Relaxed surfaces of BiAl3Te6 (P-31c)

Miller indices refer to the conventional cell with roughly a = 12.4 Å, c = 6.7 Å. A slab's termination, or an adsorbate's site, needn't be the most stable one. Unless it was free, the lattice is the bulk crystal's, which may come from another functional.

A (10-10) slab (6 Al, 2 Bi and 12 Te atoms), relaxed in r2SCAN with the first 7 atoms held:
20
Lattice="6.6204 0 0 0 12.6041 0 0 0 23.2929" pbc="T T F"
Te 0.088 5.1 9.887
Te 3.222 7.504 9.887
Bi 4.965 0 11.06
Te 3.399 2.736 11.251
Te 6.532 9.868 11.251
Te 6.532 1.534 13.334
Te 3.399 11.07 13.334
Te 3.238 3.631 7.199
Te 0.072 8.973 7.199
Bi 1.655 6.302 7.722
Te 6.56 1.258 8.429
Te 3.37 11.346 8.429
Al 4.946 3.203 9.14
Al 4.985 9.401 9.14
Al 1.698 2.954 9.285
Al 1.612 9.65 9.285
Al 1.655 0 14.73
Al 4.965 0 14.95
Te 3.234 1.526 16.062
Te 0.076 11.078 16.062

A (30-31) slab (24 Al, 8 Bi and 48 Te atoms), relaxed in r2SCAN with the first 36 atoms held:
80
Lattice="12.6041 0 0 6.302 22.663 0 0 0 28.4322" pbc="T T F"
Te 7.504 8.741 11.636
Bi 12.604 6.648 11.825
Al 3.023 10.39 11.889
Al 9.581 10.39 11.889
Al 6.302 21.686 11.954
Te 13.806 12.265 12.098
Te 17.372 19.572 12.181
Te 16.17 15.823 12.497
Te 2.736 7.929 12.747
Te 1.534 4.18 13.063
Te 5.1 11.487 13.145
Al 12.604 2.066 13.29
Al 9.325 13.362 13.354
Al 15.883 13.362 13.354
Bi 6.302 17.104 13.419
Te 11.402 15.011 13.607
Te 7.836 22.628 13.86
Te 9.038 18.569 14.006
Te 9.868 10.985 14.426
Te 11.07 6.926 14.572
Te 7.504 14.543 14.825
Bi 12.604 12.45 15.013
Al 12.604 4.825 15.142
Al 9.581 16.192 15.078
Al 15.627 16.192 15.078
Te 13.806 18.067 15.287
Te 11.07 2.711 15.369
Te 16.17 21.625 15.685
Te 15.34 13.731 15.936
Te 14.138 9.982 16.251
Te 5.1 17.289 16.334
Al 12.604 7.868 16.478
Al 9.325 19.164 16.543
Al 15.883 19.164 16.543
Bi 12.604 0.243 16.608
Te 11.402 20.813 16.796
Te 11.447 3.349 7.142
Te 9.057 7.06 7.579
Te 17.35 17.997 8.132
Al 10.321 5.105 8.539
Bi 12.64 1.205 8.779
Te 4.652 13.664 8.925
Te 13.844 6.399 8.953
Te 3.57 9.978 9.335
Al 5.638 15.948 9.295
Te 2.696 2.001 9.55
Al 2.915 4.521 9.486
Te 5.143 5.614 9.906
Te 7.804 20.999 9.915
Al 6.232 18.924 10.041
Al 9.312 7.623 10.097
Al 3.397 7.503 10.212
Bi 6.156 11.539 10.339
Te 11.443 9.222 10.471
Te 7.692 16.721 10.66
Te 9.012 12.772 10.814
Te 9.946 5.18 11.097
Te 11.071 1.175 11.316
Te 14.137 5.716 17.116
Te 2.659 1.711 17.335
Te 9.895 16.782 17.618
Te 11.214 12.833 17.772
Te 7.463 20.333 17.961
Bi 12.75 18.015 18.093
Al 15.509 22.051 18.22
Al 9.594 21.931 18.335
Al 12.675 10.63 18.392
Te 7.461 1.277 18.526
Te 11.102 8.555 18.517
Al 9.689 2.37 18.946
Te 9.908 4.89 18.882
Al 13.268 13.606 19.137
Te 15.336 19.576 19.097
Te 11.364 0.492 19.479
Te 14.254 15.891 19.507
Bi 12.568 5.686 19.653
Al 2.283 1.786 19.893
Te 14.161 11.557 20.3
Te 9.849 22.494 20.853
Te 1.157 3.542 21.29

A (11-20) slab (12 Al, 4 Bi and 24 Te atoms), relaxed in r2SCAN with the first 16 atoms held:
40
Lattice="6.6204 0 0 0 21.8309 0 0 0 27.3955" pbc="T T F"
Te 6.532 7.468 11.5
Te 3.222 14.363 11.5
Al 1.655 5.531 11.787
Al 4.965 16.299 11.787
Al 4.965 5.384 12.043
Al 1.655 16.447 12.043
Te 0.088 3.447 12.33
Te 3.399 18.384 12.33
Te 3.222 1.365 13.532
Te 6.532 20.466 13.532
Te 3.222 6.104 13.863
Te 6.532 15.727 13.863
Al 4.965 0.147 15.066
Bi 1.655 3.638 15.066
Bi 4.965 18.192 15.066
Al 1.655 21.683 15.066
Te 6.587 9.494 7.111
Te 3.277 12.337 7.111
Al 1.705 10.791 8.555
Al 5.015 11.039 8.555
Bi 5.094 7.236 8.969
Bi 1.784 14.595 8.969
Te 3.402 4.883 9.896
Te 0.092 16.947 9.896
Te 3.436 9.576 10.149
Te 0.126 12.254 10.149
Te 0.001 6.107 15.921
Te 3.311 15.724 15.921
Te 0.097 1.394 16.577
Te 3.407 20.437 16.577
Te 3.198 3.616 17.681
Te 6.508 18.215 17.681
Al 4.899 5.664 17.914
Al 1.589 16.166 17.914
Al 1.602 5.776 18.104
Al 4.912 16.055 18.104
Te 3.322 7.693 18.2
Te 0.012 14.138 18.2
Te 6.473 5.269 19.926
Te 3.163 16.562 19.926

A (11-20) slab (12 Al, 4 Bi and 24 Te atoms), relaxed in r2SCAN with the first 16 atoms held:
40
Lattice="6.6204 0 0 0 21.8309 0 0 0 27.3955" pbc="T T F"
Te 6.532 7.468 11.5
Te 3.222 14.363 11.5
Al 1.655 5.531 11.787
Al 4.965 16.299 11.787
Al 4.965 5.384 12.043
Al 1.655 16.447 12.043
Te 0.088 3.447 12.33
Te 3.399 18.384 12.33
Te 3.222 1.365 13.532
Te 6.532 20.466 13.532
Te 3.222 6.104 13.863
Te 6.532 15.727 13.863
Al 4.965 0.147 15.066
Bi 1.655 3.638 15.066
Bi 4.965 18.192 15.066
Al 1.655 21.683 15.066
Te 6.57 9.492 7.12
Te 3.26 12.339 7.12
Al 1.688 10.792 8.568
Al 4.998 11.039 8.568
Bi 5.122 7.221 8.957
Bi 1.812 14.61 8.957
Te 3.403 4.875 9.906
Te 0.093 16.956 9.906
Te 3.421 9.562 10.144
Te 0.111 12.269 10.144
Te 0.016 6.107 15.969
Te 3.327 15.724 15.969
Te 0.097 1.392 16.578
Te 3.407 20.438 16.578
Te 3.204 3.583 17.687
Te 6.514 18.248 17.687
Al 4.91 5.62 17.94
Al 1.599 16.211 17.94
Al 1.612 5.737 18.142
Al 4.922 16.094 18.142
Te 3.34 7.647 18.291
Te 0.03 14.184 18.291
Te 6.479 5.195 19.955
Te 3.169 16.636 19.955

A (3-1-21) slab (18 Al, 6 Bi and 36 Te atoms), relaxed in r2SCAN with the first 20 atoms held:
60
Lattice="14.237 0 0 0.5779 18.2715 0 0 0 23.6752" pbc="T T F"
Te 5.052 6.912 10.731
Al 2.485 6.232 10.939
Al 9.603 6.144 11.057
Al 2.887 15.188 11.08
Te 2.257 17.775 11.123
Bi 5.388 3.878 11.546
Te 2.237 3.672 11.631
Te 0.718 13.795 11.561
Te 8.538 3.856 11.768
Te 12.17 6.14 11.768
Te 8.802 8.49 11.908
Te 12.434 10.774 11.907
Te 4.499 10.958 12.044
Te 6.017 0.835 12.115
Bi 1.348 10.752 12.129
Al 11.369 8.487 12.618
Te 5.056 15.126 12.553
Al 4.426 17.714 12.595
Al 4.25 8.398 12.737
Te 1.684 7.718 12.944
Te 14.374 17.194 7.211
Te 2.21 2.288 7.29
Te 13.328 13.11 7.571
Al 14.072 1.327 7.712
Te 11.727 9.057 8.022
Te 6.165 17.217 7.989
Te 9.246 1.421 8.189
Bi 3.108 17.486 8.201
Al 6.724 1.143 8.252
Al 13.62 10.715 8.295
Te 5.796 3.583 8.443
Te 9.315 6.068 8.452
Te 1.373 6.331 8.56
Te 3.478 14.397 8.625
Bi 12.482 6.351 8.785
Te 1.837 10.437 9.033
Al 1.216 13.087 9.04
Al 8.389 3.661 9.1
Al 1.178 3.745 9.216
Te 12.907 2.926 9.328
Te 8.065 11.704 14.347
Al 5.557 10.885 14.459
Al 5.519 1.543 14.635
Te 4.898 4.193 14.642
Al 12.583 10.969 14.576
Bi 8.49 8.28 14.891
Te 3.257 0.233 15.05
Te 5.362 8.299 15.115
Te 11.657 8.562 15.224
Te 0.939 11.047 15.232
Al 7.352 3.915 15.38
Al 14.249 13.487 15.423
Te 11.726 13.21 15.486
Bi 4.205 15.416 15.474
Te 9.246 5.573 15.653
Te 1.148 15.684 15.686
Al 6.901 13.303 15.963
Te 7.644 1.52 16.105
Te 4.525 12.342 16.385
Te 7.176 15.708 16.464
